Relaxed surfaces of Co3Pt (Pm-3m)

Miller indices refer to the conventional cell with roughly a = 3.6 Å. A slab's termination, or an adsorbate's site, needn't be the most stable one. Unless it was free, the lattice is the bulk crystal's, which may come from another functional.

A (111) slab (15 Co and 5 Pt atoms, net moment 31 μB), relaxed in r2SCAN:
20
Lattice="5.169 0 0 2.5845 4.4765 0 0 0 22.6609" pbc="T T F"
Pt 5.169 2.984 7.059
Co 1.263 0.729 7.225
Co 3.906 0.729 7.225
Co 2.585 3.018 7.225
Co 5.169 1.502 9.188
Co 3.885 3.725 9.188
Co 6.453 3.725 9.188
Pt 2.585 1.492 9.251
Pt 0 0 11.33
Co 2.585 0 11.33
Co 1.292 2.238 11.33
Co 3.877 2.238 11.33
Pt 5.169 2.984 13.41
Co 1.301 0.751 13.473
Co 3.868 0.751 13.473
Co 2.585 2.974 13.473
Co 5.169 1.458 15.436
Co 3.847 3.747 15.436
Co 6.491 3.747 15.436
Pt 2.585 1.492 15.602

A (221) slab (54 Co and 18 Pt atoms, net moment 113.1 μB), relaxed in r2SCAN:
72
Lattice="5.169 0 0 0 15.507 0 0 0 25.1851" pbc="T T F"
Co 1.166 1.16 7.344
Co 4.003 1.16 7.344
Pt 2.585 14.57 7.662
Pt 0 6.94 7.753
Co 2.585 6.828 7.876
Co 0 14.634 7.855
Co 1.218 4.796 8.462
Co 3.951 4.796 8.462
Co 1.335 12.472 8.473
Co 3.834 12.472 8.473
Pt 2.585 2.673 8.787
Co 0 2.625 8.89
Pt 0 10.311 8.864
Co 2.585 10.397 9.038
Co 1.301 8.22 9.507
Co 3.868 8.22 9.507
Co 1.365 0.403 9.572
Co 3.804 0.403 9.572
Co 2.585 13.771 10.14
Co 0 6.094 10.164
Pt 2.585 6.088 10.239
Pt 0 13.78 10.213
Co 1.308 3.891 10.748
Co 3.861 3.891 10.748
Co 1.279 11.587 10.751
Co 3.89 11.587 10.751
Pt 0 1.719 11.332
Co 2.585 1.782 11.31
Pt 2.585 9.421 11.4
Co 0 9.472 11.371
Co 1.282 7.33 12.041
Co 3.887 7.33 12.041
Co 1.291 15.093 12.005
Co 3.878 15.093 12.005
Pt 0 5.169 12.593
Co 2.585 5.169 12.593
Co 0 12.923 12.593
Pt 2.585 12.923 12.593
Co 1.282 3.008 13.144
Co 3.887 3.008 13.144
Co 1.291 10.752 13.18
Co 3.878 10.752 13.18
Co 0 0.866 13.815
Pt 2.585 0.917 13.785
Pt 0 8.619 13.853
Co 2.585 8.556 13.875
Co 1.308 6.447 14.437
Co 3.861 6.447 14.437
Co 1.279 14.258 14.434
Co 3.89 14.258 14.434
Pt 2.585 4.25 14.946
Co 0 4.244 15.021
Pt 0 12.065 14.973
Co 2.585 12.074 15.045
Co 1.365 9.935 15.613
Co 3.804 9.935 15.613
Co 1.301 2.118 15.678
Co 3.868 2.118 15.678
Co 2.585 15.448 16.147
Pt 0 0.027 16.321
Co 0 7.713 16.296
Pt 2.585 7.665 16.398
Co 1.218 5.542 16.724
Co 3.951 5.542 16.724
Co 1.335 13.373 16.712
Co 3.834 13.373 16.712
Co 2.585 3.51 17.31
Co 0 11.211 17.33
Pt 0 3.398 17.432
Pt 2.585 11.275 17.523
Co 1.166 9.178 17.841
Co 4.003 9.178 17.841

A (110) slab (24 Co and 8 Pt atoms, net moment 50.5 μB), relaxed in r2SCAN:
32
Lattice="5.169 0 0 0 7.3101 0 0 0 24.558" pbc="T T F"
Co 1.399 5.483 7.363
Co 3.77 5.483 7.363
Pt 0 0.088 8.336
Pt 0 3.567 8.336
Co 2.585 3.733 8.488
Co 2.585 7.232 8.488
Co 1.293 1.828 9.692
Co 3.876 1.828 9.692
Co 1.227 5.483 9.711
Co 3.942 5.483 9.711
Co 0 0.028 10.962
Pt 2.585 0.021 11.019
Co 0 3.627 10.962
Pt 2.585 3.634 11.019
Co 1.269 1.828 12.276
Co 3.9 1.828 12.276
Co 1.315 5.483 12.282
Co 3.854 5.483 12.282
Pt 0 3.676 13.539
Pt 0 7.289 13.539
Co 2.585 3.683 13.596
Co 2.585 7.282 13.596
Co 1.357 1.828 14.847
Co 3.812 1.828 14.847
Co 1.292 5.483 14.866
Co 3.877 5.483 14.866
Co 0 0.078 16.07
Co 0 3.577 16.07
Pt 2.585 3.743 16.222
Pt 2.585 7.222 16.222
Co 1.185 1.828 17.195
Co 3.984 1.828 17.195

A (211) slab (42 Co and 14 Pt atoms, net moment 88.2 μB), relaxed in r2SCAN:
56
Lattice="5.169 0 0 0 12.6614 0 0 0 24.6651" pbc="T T F"
Co 1.306 0.005 7.325
Co 3.863 0.005 7.325
Pt 0 2.114 7.83
Pt 0 8.514 7.896
Co 2.585 2.092 8.021
Co 2.585 8.63 8.118
Co 1.291 10.573 8.621
Co 3.878 10.573 8.621
Co 1.338 4.136 8.671
Co 3.831 4.136 8.671
Pt 2.585 6.317 9.188
Co 0 6.359 9.294
Co 0 0.026 9.404
Pt 2.585 12.623 9.461
Co 1.282 2.117 10.091
Co 3.887 2.117 10.091
Co 1.251 8.397 10.113
Co 3.918 8.397 10.113
Pt 0 4.248 10.812
Co 2.585 4.221 10.786
Co 2.585 10.524 10.888
Pt 0 10.558 10.894
Co 1.32 6.333 11.51
Co 3.849 6.333 11.51
Co 1.284 12.653 11.646
Co 3.885 12.653 11.646
Co 0 2.11 12.333
Pt 2.585 2.11 12.333
Co 0 8.441 12.333
Pt 2.585 8.441 12.333
Co 1.284 4.228 13.019
Co 3.885 4.228 13.019
Co 1.32 10.549 13.155
Co 3.849 10.549 13.155
Pt 0 6.324 13.771
Co 2.585 6.358 13.777
Co 2.585 -0.001 13.879
Pt 0 12.634 13.853
Co 1.282 2.103 14.574
Co 3.887 2.103 14.574
Co 1.251 8.485 14.552
Co 3.918 8.485 14.552
Pt 2.585 4.259 15.204
Co 0 4.194 15.261
Co 0 10.522 15.371
Pt 2.585 10.565 15.477
Co 1.338 0.085 15.995
Co 3.831 0.085 15.995
Co 1.291 6.308 16.044
Co 3.878 6.308 16.044
Co 2.585 8.252 16.548
Co 2.585 2.129 16.644
Pt 0 2.106 16.835
Pt 0 8.367 16.769
Co 1.306 4.216 17.34
Co 3.863 4.216 17.34
